Relaxed structures from a DFT study of Be on Ir's site at the top of the slip by 1/6[11-2] on (111) in Ir (Fm-3m)

They can include metastable forms and reference structures, such as a clean host or a free molecule. Learned potentials proposed many of the starting structures, and made any amorphous part.

A guest at one site (BeIr119), relaxed in r2SCAN with the slip held:
120
Lattice="8.1569 -4.7094 0 0 9.4187 0 -0.571 1.2401 22.2693" pbc="T T T"
Ir 5.439 -1.571 1.078
Ir 1.36 0.786 1.077
Ir 4.078 0.785 1.078
Ir 6.797 0.785 1.08
Ir -0.002 3.14 1.08
Ir 2.719 3.139 1.078
Ir 5.439 3.14 1.08
Ir 1.359 5.495 1.078
Ir 4.078 5.494 1.078
Ir 6.798 5.494 1.079
Ir -0.001 7.849 1.078
Ir 2.719 7.848 1.082
Ir 4.078 -0.786 3.298
Ir 6.793 -0.783 3.311
Ir 0.001 1.571 3.296
Ir 2.72 1.57 3.307
Ir 5.437 1.572 3.299
Ir 1.359 3.925 3.298
Ir 4.08 3.923 3.299
Ir 6.801 3.927 3.311
Ir -0.001 6.278 3.299
Ir 2.719 6.275 3.311
Ir 5.437 6.278 3.299
Ir 1.36 8.634 3.297
Ir 6.799 -2.361 5.525
Ir 2.72 0.001 5.525
Ir 5.441 0.001 5.52
Ir 1.36 2.355 5.525
Ir 4.079 2.354 5.529
Ir 6.794 2.351 5.532
Ir 0.003 4.711 5.526
Ir 2.721 4.71 5.521
Ir 5.434 4.709 5.532
Ir 1.355 7.069 5.525
Ir 4.082 7.067 5.526
Ir -0.004 9.416 5.517
Ir 5.442 -1.567 7.739
Ir 1.372 0.793 7.739
Ir 0.009 3.137 7.744
Ir 1.365 5.497 7.74
Ir 4.076 5.489 7.75
Ir 2.72 7.858 7.744
Ir 4.058 0.796 7.77
Ir 6.792 0.784 7.75
Ir 2.717 3.117 7.77
Ir 5.425 3.132 7.761
Ir 6.807 5.491 7.751
Ir 0.003 7.858 7.752
Ir 4.065 -0.805 9.919
Ir 6.789 -0.792 9.94
Ir 0.053 1.574 9.939
Be 2.781 1.607 9.903
Ir 1.335 3.921 9.92
Ir 6.795 3.922 9.95
Ir 0.001 6.28 9.944
Ir 2.71 6.275 9.939
Ir 5.44 6.28 9.943
Ir 1.392 8.68 9.941
Ir 5.381 1.562 9.963
Ir 4.043 3.879 9.962
Ir 0.793 0.458 12.243
Ir 3.507 0.472 12.195
Ir 2.164 2.801 12.193
Ir 4.863 -1.897 12.254
Ir 7.583 -1.897 12.254
Ir 6.225 0.452 12.259
Ir 4.864 2.807 12.267
Ir 7.579 2.814 12.261
Ir 0.789 5.158 12.255
Ir 3.505 5.167 12.258
Ir 6.226 5.157 12.261
Ir 2.147 7.516 12.254
Ir 2.15 1.242 14.432
Ir 7.588 -3.466 14.457
Ir 3.505 -1.109 14.453
Ir 6.224 -1.115 14.46
Ir 4.864 1.239 14.461
Ir 7.584 1.24 14.46
Ir 0.792 3.591 14.455
Ir 3.503 3.59 14.46
Ir 6.229 3.596 14.464
Ir 2.147 5.948 14.46
Ir 4.867 5.949 14.461
Ir 0.793 8.306 14.458
Ir 6.226 -2.684 16.679
Ir 2.147 -0.326 16.675
Ir 4.866 -0.33 16.678
Ir 7.591 -0.334 16.669
Ir 0.791 2.023 16.677
Ir 3.505 2.024 16.675
Ir 6.224 2.025 16.678
Ir 2.149 4.378 16.679
Ir 4.867 4.38 16.677
Ir 7.587 4.38 16.68
Ir 0.789 6.733 16.678
Ir 3.505 6.741 16.669
Ir 4.867 -1.9 18.901
Ir 7.586 -1.9 18.9
Ir 0.789 0.455 18.903
Ir 3.508 0.455 18.902
Ir 6.227 0.454 18.903
Ir 2.149 2.81 18.902
Ir 4.867 2.81 18.9
Ir 7.585 2.809 18.9
Ir 0.788 5.165 18.901
Ir 3.507 5.166 18.9
Ir 6.224 5.164 18.903
Ir 2.148 7.522 18.903
Ir 7.586 -3.469 21.125
Ir 3.509 -1.115 21.126
Ir 6.228 -1.115 21.124
Ir 2.148 1.241 21.124
Ir 4.866 1.241 21.128
Ir 7.586 1.24 21.125
Ir 0.79 3.595 21.122
Ir 3.507 3.594 21.124
Ir 6.225 3.594 21.125
Ir 4.866 5.95 21.125
Ir 2.147 5.95 21.124
Ir 0.789 8.304 21.126

A guest at one site (BeIr119), relaxed in r2SCAN with the slip held:
120
Lattice="8.1569 -4.7094 0 0 9.4187 0 -0.571 1.2401 22.2693" pbc="T T T"
Ir 5.432 -1.567 1.089
Ir 1.36 0.785 1.083
Ir 4.079 0.787 1.076
Ir 6.798 0.784 1.079
Ir 0 3.14 1.076
Ir 2.72 3.14 1.077
Ir 5.443 3.142 1.091
Ir 1.359 5.489 1.089
Ir 4.078 5.494 1.078
Ir 6.797 5.495 1.076
Ir 0 7.848 1.076
Ir 2.719 7.848 1.077
Ir 4.077 -0.784 3.301
Ir 6.803 -0.786 3.302
Ir 0.003 1.569 3.301
Ir 2.716 1.567 3.303
Ir 5.434 1.565 3.302
Ir 1.36 3.923 3.3
Ir 4.073 3.923 3.304
Ir 6.799 3.925 3.299
Ir -0.002 6.285 3.302
Ir 2.72 6.285 3.302
Ir 5.442 6.275 3.301
Ir 1.36 8.638 3.3
Ir 6.805 -2.359 5.529
Ir 2.703 0.01 5.542
Ir 5.437 -0.006 5.524
Ir 1.36 2.338 5.542
Ir 4.072 2.35 5.531
Ir 6.795 2.357 5.525
Ir 0.004 4.711 5.524
Ir 2.714 4.711 5.524
Ir 5.438 4.705 5.525
Ir 1.36 7.072 5.529
Ir 4.082 7.068 5.524
Ir 0.014 9.426 5.539
Ir 5.44 -1.569 7.738
Ir 4.041 0.785 7.735
Ir 6.799 0.786 7.735
Ir 0.026 3.108 7.734
Ir 2.701 3.106 7.736
Ir 5.443 3.142 7.736
Ir 1.361 5.495 7.738
Ir 4.079 5.495 7.735
Ir 6.839 5.496 7.733
Ir 0.023 7.883 7.734
Ir 2.704 7.887 7.735
Be 1.328 0.77 7.778
Ir 4.068 -0.78 9.928
Ir 6.792 -0.79 9.93
Ir 0.024 1.554 9.906
Ir 2.701 1.56 9.904
Ir 5.436 1.577 9.935
Ir 1.359 3.913 9.927
Ir 4.085 3.92 9.936
Ir 6.808 3.93 9.927
Ir 0.002 6.277 9.934
Ir 2.712 6.276 9.931
Ir 5.438 6.283 9.933
Ir 1.36 8.662 9.904
Ir 0.794 0.46 12.24
Ir 2.145 7.521 12.25
Ir 4.865 -1.897 12.255
Ir 7.587 -1.904 12.25
Ir 3.508 0.454 12.256
Ir 6.225 0.458 12.256
Ir 2.148 2.81 12.255
Ir 4.863 2.808 12.26
Ir 7.587 2.81 12.254
Ir 0.789 5.163 12.256
Ir 3.509 5.161 12.257
Ir 6.227 5.165 12.253
Ir 7.586 -3.47 14.459
Ir 3.506 -1.115 14.462
Ir 6.228 -1.115 14.456
Ir 2.147 1.239 14.46
Ir 4.867 1.24 14.463
Ir 7.586 1.241 14.461
Ir 0.787 3.594 14.461
Ir 3.508 3.595 14.464
Ir 6.228 3.596 14.464
Ir 4.867 5.948 14.46
Ir 2.149 5.952 14.456
Ir 0.787 8.304 14.459
Ir 6.226 -2.684 16.678
Ir 2.148 -0.329 16.681
Ir 4.866 -0.33 16.682
Ir 7.587 -0.33 16.677
Ir 0.789 2.024 16.681
Ir 3.508 2.025 16.678
Ir 6.227 2.024 16.681
Ir 2.147 4.379 16.678
Ir 4.867 4.381 16.683
Ir 7.586 4.379 16.68
Ir 0.788 6.736 16.681
Ir 3.507 6.735 16.677
Ir 4.867 -1.9 18.904
Ir 7.587 -1.899 18.902
Ir 0.788 0.456 18.903
Ir 3.507 0.456 18.906
Ir 6.226 0.456 18.906
Ir 2.147 2.809 18.902
Ir 4.866 2.81 18.905
Ir 7.586 2.809 18.906
Ir 0.788 5.165 18.904
Ir 3.507 5.165 18.906
Ir 6.226 5.165 18.905
Ir 2.149 7.519 18.905
Ir 7.587 -3.469 21.126
Ir 3.508 -1.114 21.127
Ir 6.225 -1.114 21.127
Ir 2.147 1.241 21.126
Ir 4.867 1.24 21.129
Ir 7.586 1.24 21.127
Ir 0.788 3.594 21.126
Ir 3.508 3.595 21.129
Ir 6.226 3.596 21.127
Ir 2.148 5.949 21.127
Ir 4.867 5.949 21.127
Ir 0.789 8.303 21.128

A guest at one site (BeIr119), relaxed in r2SCAN with the slip held:
120
Lattice="8.1569 -4.7094 0 0 9.4187 0 -0.571 1.2401 22.2693" pbc="T T T"
Ir 5.442 -1.574 1.082
Ir 1.36 0.788 1.08
Ir 4.077 0.786 1.079
Ir 6.803 0.784 1.083
Ir 0.002 3.139 1.08
Ir 2.717 3.138 1.082
Ir 5.434 3.135 1.081
Ir 1.36 5.493 1.079
Ir 4.073 5.493 1.083
Ir 6.798 5.495 1.08
Ir -0.002 7.854 1.083
Ir 2.721 7.855 1.083
Ir 4.082 -0.781 3.304
Ir 6.805 -0.789 3.307
Ir 0.016 1.579 3.318
Ir 2.703 1.578 3.316
Ir 5.436 1.565 3.303
Ir 1.36 3.908 3.317
Ir 4.071 3.92 3.308
Ir 6.794 3.929 3.302
Ir 0.004 6.281 3.304
Ir 2.714 6.28 3.303
Ir 5.439 6.274 3.303
Ir 1.36 8.642 3.308
Ir 6.838 -2.354 5.516
Ir 2.701 0.035 5.516
Ir 5.44 0 5.518
Be 1.349 2.35 5.515
Ir 4.04 2.355 5.517
Ir 6.798 2.356 5.518
Ir 0.02 4.676 5.515
Ir 2.699 4.675 5.515
Ir 5.437 4.709 5.516
Ir 1.36 7.065 5.517
Ir 4.08 7.064 5.518
Ir 0.021 9.454 5.516
Ir 5.441 -1.564 7.727
Ir 1.358 0.805 7.71
Ir 4.071 0.787 7.721
Ir 6.794 0.781 7.726
Ir 0.018 3.127 7.711
Ir 2.702 3.131 7.709
Ir 5.435 3.145 7.726
Ir 1.358 5.487 7.72
Ir 4.081 5.489 7.726
Ir 6.805 5.498 7.722
Ir 0.006 7.848 7.728
Ir 2.714 7.848 7.726
Ir 4.074 -0.785 9.933
Ir 6.808 -0.782 9.934
Ir -0.005 1.568 9.936
Ir 2.718 1.571 9.935
Ir 5.436 1.575 9.93
Ir 1.359 3.921 9.935
Ir 4.066 3.918 9.932
Ir 6.799 3.925 9.932
Ir -0.002 6.275 9.933
Ir 2.723 6.275 9.93
Ir 5.439 6.28 9.933
Ir 1.368 8.643 9.934
Ir 6.226 0.449 12.247
Ir 2.142 7.523 12.247
Ir 4.868 -1.901 12.258
Ir 7.586 -1.898 12.262
Ir 0.79 0.454 12.261
Ir 3.508 0.456 12.261
Ir 2.146 2.809 12.257
Ir 4.869 2.811 12.257
Ir 7.585 2.811 12.259
Ir 0.791 5.164 12.26
Ir 3.508 5.165 12.257
Ir 6.228 5.166 12.256
Ir 7.585 -3.47 14.464
Ir 3.507 -1.116 14.461
Ir 6.226 -1.115 14.464
Ir 2.149 1.24 14.465
Ir 4.867 1.241 14.465
Ir 7.584 1.239 14.461
Ir 0.79 3.596 14.466
Ir 3.509 3.595 14.463
Ir 6.226 3.595 14.464
Ir 2.149 5.949 14.462
Ir 4.866 5.95 14.466
Ir 0.789 8.305 14.466
Ir 6.227 -2.683 16.684
Ir 2.149 -0.33 16.684
Ir 4.867 -0.33 16.684
Ir 7.587 -0.33 16.681
Ir 0.788 2.024 16.681
Ir 3.507 2.026 16.685
Ir 6.227 2.025 16.684
Ir 2.147 4.379 16.682
Ir 4.867 4.379 16.684
Ir 7.586 4.379 16.685
Ir 0.788 6.734 16.683
Ir 3.507 6.735 16.684
Ir 4.867 -1.9 18.908
Ir 7.586 -1.899 18.907
Ir 0.789 0.454 18.908
Ir 3.508 0.456 18.909
Ir 6.225 0.456 18.907
Ir 2.148 2.811 18.905
Ir 4.867 2.81 18.908
Ir 7.586 2.81 18.908
Ir 0.789 5.164 18.907
Ir 3.508 5.165 18.909
Ir 6.226 5.165 18.907
Ir 2.148 7.519 18.907
Ir 7.586 -3.47 21.125
Ir 3.507 -1.115 21.128
Ir 6.226 -1.114 21.126
Ir 2.148 1.24 21.125
Ir 4.863 1.243 21.138
Ir 7.585 1.24 21.125
Ir 0.789 3.595 21.132
Ir 3.508 3.596 21.126
Ir 6.226 3.595 21.129
Ir 2.148 5.949 21.126
Ir 4.872 5.952 21.139
Ir 0.789 8.3 21.138

A guest at one site (BeIr119), relaxed in r2SCAN with the slip held:
120
Lattice="8.1569 -4.7094 0 0 9.4187 0 -0.571 1.2401 22.2693" pbc="T T T"
Ir 5.442 -1.566 1.082
Ir 1.376 0.793 1.099
Ir 4.062 0.795 1.099
Ir 6.796 0.779 1.083
Ir 0.008 3.135 1.087
Ir 2.72 3.122 1.1
Ir 5.43 3.135 1.088
Ir 1.365 5.496 1.082
Ir 4.073 5.495 1.082
Ir 6.798 5.489 1.083
Ir -0.004 7.853 1.082
Ir 2.719 7.858 1.088
Ir 4.058 -0.751 3.296
Ir 6.797 -0.785 3.295
Ir 0.038 1.57 3.295
Be 2.72 1.571 3.295
Ir 5.4 1.57 3.296
Ir 1.378 3.89 3.295
Ir 4.059 3.89 3.295
Ir 6.798 3.925 3.295
Ir 0 6.279 3.296
Ir 2.719 6.279 3.295
Ir 5.438 6.279 3.295
Ir 1.379 8.668 3.295
Ir 6.8 -2.35 5.51
Ir 2.719 0.015 5.494
Ir 5.43 0.005 5.506
Ir 1.375 2.347 5.494
Ir 4.062 2.345 5.493
Ir 6.796 2.359 5.51
Ir -0.004 4.706 5.509
Ir 2.719 4.701 5.504
Ir 5.441 4.706 5.51
Ir 1.365 7.065 5.51
Ir 4.074 7.062 5.509
Ir 0.008 9.423 5.505
Ir 5.433 -1.569 7.726
Ir 1.364 0.787 7.728
Ir 4.075 0.785 7.727
Ir 6.793 0.79 7.727
Ir -0.001 3.138 7.73
Ir 2.718 3.136 7.726
Ir 5.44 3.141 7.728
Ir 1.357 5.489 7.726
Ir 4.08 5.488 7.726
Ir 6.802 5.5 7.727
Ir 0.006 7.85 7.727
Ir 2.718 7.851 7.731
Ir 4.081 -0.785 9.938
Ir 6.802 -0.788 9.924
Ir 0.001 1.568 9.938
Ir 2.719 1.571 9.93
Ir 5.436 1.569 9.937
Ir 1.361 3.926 9.936
Ir 4.077 3.923 9.937
Ir 6.792 3.923 9.923
Ir 0.001 6.278 9.936
Ir 2.719 6.284 9.923
Ir 5.437 6.28 9.936
Ir 1.358 8.635 9.938
Ir 4.866 -1.9 12.26
Ir 7.586 -1.9 12.258
Ir 0.788 0.456 12.261
Ir 3.507 0.455 12.26
Ir 6.227 0.455 12.26
Ir 2.148 2.809 12.261
Ir 4.869 2.81 12.258
Ir 7.585 2.81 12.257
Ir 0.788 5.165 12.26
Ir 3.508 5.166 12.257
Ir 6.226 5.164 12.26
Ir 2.147 7.52 12.262
Ir 7.585 -3.469 14.468
Ir 3.507 -1.115 14.468
Ir 6.227 -1.115 14.467
Ir 2.148 1.241 14.465
Ir 4.866 1.241 14.468
Ir 7.585 1.24 14.468
Ir 0.79 3.595 14.464
Ir 3.506 3.594 14.464
Ir 6.227 3.594 14.468
Ir 2.148 5.949 14.466
Ir 4.868 5.95 14.469
Ir 0.788 8.303 14.468
Ir 6.227 -2.685 16.687
Ir 2.148 -0.331 16.687
Ir 4.868 -0.329 16.686
Ir 7.585 -0.329 16.686
Ir 0.789 2.025 16.685
Ir 3.507 2.025 16.684
Ir 6.226 2.025 16.687
Ir 2.148 4.379 16.685
Ir 4.868 4.38 16.687
Ir 7.586 4.38 16.685
Ir 0.789 6.734 16.687
Ir 3.507 6.734 16.685
Ir 4.867 -1.9 18.908
Ir 7.586 -1.899 18.906
Ir 0.789 0.454 18.906
Ir 3.507 0.454 18.906
Ir 6.222 0.458 18.919
Ir 2.148 2.81 18.912
Ir 4.867 2.811 18.906
Ir 7.586 2.81 18.908
Ir 0.788 5.164 18.906
Ir 3.508 5.165 18.906
Ir 6.231 5.167 18.919
Ir 2.148 7.515 18.919
Ir 7.586 -3.469 21.128
Ir 3.509 -1.108 21.131
Ir 6.23 -1.12 21.132
Ir 2.148 1.243 21.13
Ir 4.866 1.241 21.127
Ir 7.592 1.239 21.132
Ir 0.791 3.594 21.131
Ir 3.505 3.593 21.131
Ir 6.222 3.59 21.131
Ir 2.148 5.948 21.128
Ir 4.861 5.948 21.132
Ir 0.786 8.31 21.132

A guest at one site (BeIr119), relaxed in r2SCAN with the slip held:
120
Lattice="8.1569 -4.7094 0 0 9.4187 0 -0.571 1.2401 22.2693" pbc="T T T"
Ir 5.438 -1.57 1.076
Be 1.36 0.785 1.076
Ir 4.039 0.785 1.075
Ir 6.797 0.784 1.075
Ir 0.019 3.106 1.075
Ir 2.698 3.104 1.075
Ir 5.438 3.14 1.076
Ir 1.36 5.494 1.075
Ir 4.078 5.494 1.075
Ir 6.836 5.494 1.076
Ir 0.02 7.885 1.076
Ir 2.7 7.882 1.077
Ir 4.07 -0.781 3.284
Ir 6.793 -0.788 3.288
Ir 0.017 1.56 3.272
Ir 2.704 1.561 3.273
Ir 5.436 1.575 3.288
Ir 1.359 3.916 3.283
Ir 4.082 3.921 3.288
Ir 6.805 3.929 3.283
Ir 0.005 6.279 3.287
Ir 2.714 6.277 3.287
Ir 5.44 6.285 3.287
Ir 1.359 8.652 3.271
Ir 6.797 -2.355 5.514
Ir 2.717 0.001 5.511
Ir 5.435 0.004 5.51
Ir 1.36 2.352 5.511
Ir 4.077 2.354 5.514
Ir 6.803 2.356 5.51
Ir -0.002 4.704 5.509
Ir 2.721 4.704 5.51
Ir 5.442 4.714 5.51
Ir 1.359 7.065 5.513
Ir 4.073 7.065 5.51
Ir 0.002 9.42 5.511
Ir 5.442 -1.572 7.72
Ir 1.359 0.784 7.725
Ir 4.08 0.784 7.734
Ir 6.797 0.785 7.731
Ir 0 3.14 7.731
Ir 2.72 3.141 7.733
Ir 5.433 3.137 7.72
Ir 1.36 5.499 7.721
Ir 4.078 5.494 7.73
Ir 6.797 5.493 7.732
Ir -0.001 7.849 7.732
Ir 2.719 7.849 7.733
Ir 4.078 -0.788 9.937
Ir 6.797 -0.786 9.934
Ir 0.002 1.57 9.936
Ir 2.718 1.569 9.935
Ir 5.438 1.571 9.936
Ir 1.357 3.925 9.934
Ir 4.079 3.924 9.938
Ir 6.798 3.925 9.934
Ir 0.001 6.279 9.936
Ir 2.719 6.279 9.935
Ir 5.439 6.28 9.934
Ir 1.359 8.635 9.935
Ir 4.867 -1.9 12.261
Ir 7.587 -1.901 12.259
Ir 0.787 0.456 12.26
Ir 3.507 0.457 12.265
Ir 6.227 0.456 12.262
Ir 2.151 2.81 12.262
Ir 4.866 2.809 12.263
Ir 7.586 2.81 12.262
Ir 0.788 5.164 12.262
Ir 3.506 5.164 12.263
Ir 6.226 5.165 12.261
Ir 2.149 7.52 12.263
Ir 7.586 -3.469 14.468
Ir 3.508 -1.115 14.47
Ir 6.224 -1.114 14.469
Ir 2.148 1.241 14.468
Ir 4.867 1.24 14.47
Ir 7.586 1.24 14.47
Ir 0.789 3.594 14.468
Ir 3.51 3.597 14.472
Ir 6.227 3.595 14.468
Ir 2.148 5.949 14.469
Ir 4.867 5.949 14.469
Ir 0.788 8.302 14.469
Ir 6.227 -2.684 16.684
Ir 2.147 -0.33 16.684
Ir 4.863 -0.327 16.697
Ir 7.585 -0.33 16.683
Ir 0.788 2.025 16.691
Ir 3.508 2.026 16.684
Ir 6.226 2.025 16.687
Ir 2.148 4.38 16.685
Ir 4.871 4.383 16.697
Ir 7.586 4.379 16.684
Ir 0.789 6.73 16.697
Ir 3.507 6.734 16.686
Ir 4.871 -1.905 18.912
Ir 7.588 -1.901 18.91
Ir 0.788 0.459 18.91
Ir 3.507 0.456 18.908
Ir 6.233 0.454 18.912
Ir 2.146 2.808 18.911
Ir 4.863 2.805 18.912
Ir 7.584 2.816 18.912
Ir 0.788 5.164 18.909
Ir 3.502 5.163 18.913
Ir 6.227 5.165 18.908
Ir 2.15 7.525 18.912
Ir 7.602 -3.461 21.148
Ir 3.511 -1.111 21.132
Ir 6.235 -1.119 21.137
Ir 4.865 1.235 21.132
Ir 7.59 1.242 21.132
Ir 2.131 1.251 21.148
Ir 0.789 3.576 21.149
Ir 3.499 3.59 21.137
Ir 6.223 3.599 21.131
Ir 2.143 5.95 21.132
Ir 4.868 5.945 21.132
Ir 0.788 8.314 21.137
